Relaxed point defects in Hg4SeS3 (Pmn21)

Each is one defect in a periodic cell, named by the atoms that it adds and removes. Nearby atoms may have rearranged, and its site needn't be the most stable one. Unless it was free, the lattice is the bulk crystal's, which may come from another functional.

One Hg vacancy (Hg23S18Se6), relaxed in r2SCAN+rVV10:
47
Lattice="0 7.2967 -6.8842 8.417 0 -6.8842 -8.417 -7.2967 -6.8842" pbc="T T T"
Hg -0.223 -1.574 -17.561
Se 0.26 0.853 -16.467
S -2.136 -2.555 -16.29
Hg 1.538 -2.418 -14.33
Hg 4.346 1.52 -13.969
Hg 6.176 4.916 -13.868
Hg -0.128 0.923 -13.816
Hg -4.134 1.251 -13.707
Hg 0.089 -6.106 -13.636
Hg -2.004 -2.455 -13.587
S -1.996 2.545 -13.181
S 2.092 2.233 -12.973
S -2.073 -4.941 -12.897
S 0.084 -1.336 -12.74
Se -4.184 -1.193 -12.748
Hg 4.792 -1.018 -10.909
Hg 1.911 -4.46 -10.582
Hg -1.788 2.469 -10.638
Hg 6.265 2.4 -10.476
Hg 4.337 6.026 -10.464
Hg 2.012 2.291 -10.339
Hg -1.902 -5.093 -10.232
Hg -5.055 -0.533 -10.026
S -6.248 -2.608 -9.795
S -1.121 -2.62 -9.665
Se -0.042 0.809 -9.741
S -4.25 1.687 -9.674
S 4.239 1.111 -9.623
S -2.104 4.813 -9.598
S 2.18 4.754 -9.597
S -4.079 -6.154 -9.487
S 0.931 -2.54 -9.325
Hg -2.122 -2.248 -7.374
Hg 0.101 1.224 -7.19
Hg 2.271 4.873 -7.051
Hg 4.396 1.112 -7.036
Hg 1.369 -2.81 -6.581
Se -4.306 -1.167 -6.489
S 2.199 2.387 -6.291
S 0.006 5.977 -6.277
S -6.263 -4.749 -6.186
Se 3.931 -1.351 -6.192
S -1.956 2.479 -6.144
S -0.204 -1.072 -5.946
Hg 2.353 2.029 -3.844
Hg 0.087 -1.243 -3.308
Se 0.106 1.295 -2.611

One interstitial Ag atom (AgHg32S24Se8), relaxed in r2SCAN+rVV10 with the lattice free:
65
Lattice="-8.4398 7.3187 -6.9215 8.434 7.3145 -6.919 0.0094 -29.261 13.846" pbc="T T T"
S -0.023 13.32 -13.082
Hg -2.186 9.739 -10.544
Hg 2.13 9.727 -10.532
Se -0.031 8.52 -9.577
Hg -2.04 4.779 -7.088
Hg 2 4.784 -7.075
Hg -0.01 1.177 -6.948
S -0.019 -1.254 -6.172
S 2.09 2.416 -6.151
S -2.113 2.418 -6.148
S -0.023 6.042 -6.129
Se -4.106 6.181 -6.103
Se 4.066 6.183 -6.092
Hg 2.238 -4.889 -3.679
Hg -0.015 -1.196 -3.641
Hg -2.174 2.49 -3.597
Hg 2.126 2.481 -3.599
Hg -4.227 -1.216 -3.46
Hg 4.191 -1.212 -3.441
Se -0.012 -6.117 -2.745
S -6.329 -2.464 -2.697
S -2.095 -2.481 -2.682
S 2.056 -2.482 -2.675
S 6.29 -2.476 -2.704
S -4.224 1.229 -2.719
S 4.182 1.233 -2.713
Se -0.024 1.237 -2.649
Ag -0.024 -3.691 -1.352
Hg -2.115 -9.817 -0.098
Hg 2.074 -9.824 -0.116
Hg -4.177 -6 -0.06
Hg 4.165 -6.001 -0.05
Hg -0.006 -13.512 0.037
Hg -0.005 -6.327 -0.024
Hg -2.285 -2.351 -0.029
Hg 2.245 -2.365 -0.017
S -2.056 -4.853 0.74
S 2.039 -4.86 0.75
S -2.103 -12.219 0.774
S 2.083 -12.218 0.78
S -0.015 -8.654 0.821
Se -4.246 -8.524 0.8
Se 4.208 -8.532 0.79
Hg -0.018 -15.949 3.336
Hg -2.178 -12.199 3.326
Hg 2.142 -12.184 3.335
Hg 6.174 -12.218 3.251
Hg -0.016 -8.608 3.408
Hg -4.198 -15.812 3.52
Hg 4.164 -15.816 3.509
S -6.318 -17.074 4.249
S -2.127 -17.112 4.21
S 2.094 -17.115 4.204
Se -0.015 -13.447 4.229
S 6.279 -17.076 4.263
S -4.224 -13.387 4.287
S 4.189 -13.391 4.283
Hg 4.222 -20.587 6.746
Hg -4.234 -20.58 6.752
Hg -2.079 -17.085 6.765
Hg 2.053 -17.076 6.754
Hg -0.001 -20.801 6.952
S 2.087 -19.487 7.644
S -2.098 -19.493 7.65
Hg -0.022 -23.364 10.273

One interstitial H atom (HHg24S18Se6, charge +1), loosely relaxed in r2SCAN+rVV10:
49
Lattice="0 7.2967 -6.8842 8.417 0 -6.8842 -8.417 -7.2967 -6.8842" pbc="T T T"
Hg -0.002 -1.222 -17.406
Hg 2.19 2.67 -17.165
S -2.095 -2.368 -16.491
Se 0.049 1.223 -16.377
Hg 2.059 -1.948 -14.051
Hg -0.305 -6.206 -13.96
Hg -2.089 -2.57 -13.995
Hg -4.007 1.291 -14.004
Hg 6.36 4.74 -13.902
Hg 4.249 1.184 -13.842
Hg -0.075 1.085 -13.704
Se -4.173 -1.223 -13.071
S -2.185 -4.89 -12.982
S 2.095 2.338 -13.038
S -0.065 -1.373 -12.936
S -2.075 2.447 -12.921
H -6.32 0.754 -12.382
Hg -2.02 -4.803 -10.454
Hg 2.184 2.517 -10.514
Hg 6.264 2.548 -10.496
Hg -6.217 -4.818 -10.399
Hg 0.004 -1.188 -10.367
Hg -4.175 -1.116 -10.441
Hg -2.189 2.508 -10.355
Hg 4.211 6.165 -10.372
Hg 4.244 -1.035 -10.238
S -4.154 -6.002 -9.601
S -6.302 -2.389 -9.609
S -2.125 -2.395 -9.612
S -2.129 4.918 -9.555
S 2.136 4.898 -9.574
S 2.121 -2.293 -9.498
S -4.234 1.25 -9.518
Se 0.009 1.298 -9.531
S 4.221 1.363 -9.509
Hg -1.987 -2.53 -7.118
Hg 4.071 1.278 -6.958
Hg 2.06 4.816 -7.045
Hg 2.05 -2.532 -6.927
Hg 0.025 1.101 -6.881
S -0.018 6.02 -6.16
S -0.013 -1.294 -6.087
Se 4.218 -1.233 -6.133
S -2.086 2.368 -6.135
S 2.033 2.467 -6.057
S -6.347 -5.27 -5.964
Se -4.138 -1.335 -6.023
Hg 0.018 -1.31 -3.535
Se -0.007 1.241 -2.766

One interstitial H atom (HHg24S18Se6, charge -1), relaxed in r2SCAN+rVV10:
49
Lattice="0 7.2967 -6.8842 8.417 0 -6.8842 -8.417 -7.2967 -6.8842" pbc="T T T"
Hg 0.041 -1.147 -17.27
Se 0.298 1.39 -16.613
S -2.085 -2.32 -16.404
Hg 0.095 1.013 -14.015
Hg 2.069 -2.581 -13.912
Hg -4.206 1.314 -13.92
Hg -0.146 -6.3 -13.84
Hg -2.078 -2.482 -13.839
Hg 6.314 4.693 -13.833
Hg 4.101 1.007 -13.746
S -1.977 2.284 -13.217
S -2.12 -4.9 -13
S 0.034 -1.309 -12.983
Se -4.228 -1.215 -12.967
S 2.058 2.36 -12.938
Hg 2.559 -4.466 -10.696
Hg -2.515 2.754 -10.68
Hg -6.255 -4.791 -10.537
Hg -2.004 -4.895 -10.403
Hg -0.082 -1.064 -10.411
Hg 1.966 2.497 -10.394
Hg 6.23 2.594 -10.429
Hg 4.238 6.177 -10.371
Hg -4.215 -1.125 -10.269
Hg 4.256 -1.032 -10.113
S -4.189 -5.981 -9.626
S -6.327 -2.442 -9.568
S -2.11 -2.434 -9.617
Se -0.327 1.44 -9.622
S 2.117 4.943 -9.579
S 2.027 -2.221 -9.518
S 4.125 1.423 -9.52
S -4.271 1.167 -9.345
Hg -2.071 -2.566 -7.067
Hg 2.015 -2.617 -7.011
Hg -0.128 1.122 -6.98
Hg 2.06 4.832 -7.037
Hg 4.16 1.288 -6.947
S -6.424 -5.016 -6.258
S 1.991 2.4 -6.187
S -0.035 -1.283 -6.147
Se 4.159 -1.243 -6.135
S -2.195 2.34 -6.066
S -0.034 5.944 -6.064
Se -4.204 -1.412 -5.927
H -4.125 -3.846 -4.385
Hg 0.034 -1.183 -3.599
Se -0.028 1.307 -2.707
S -2.043 -2.235 -2.562
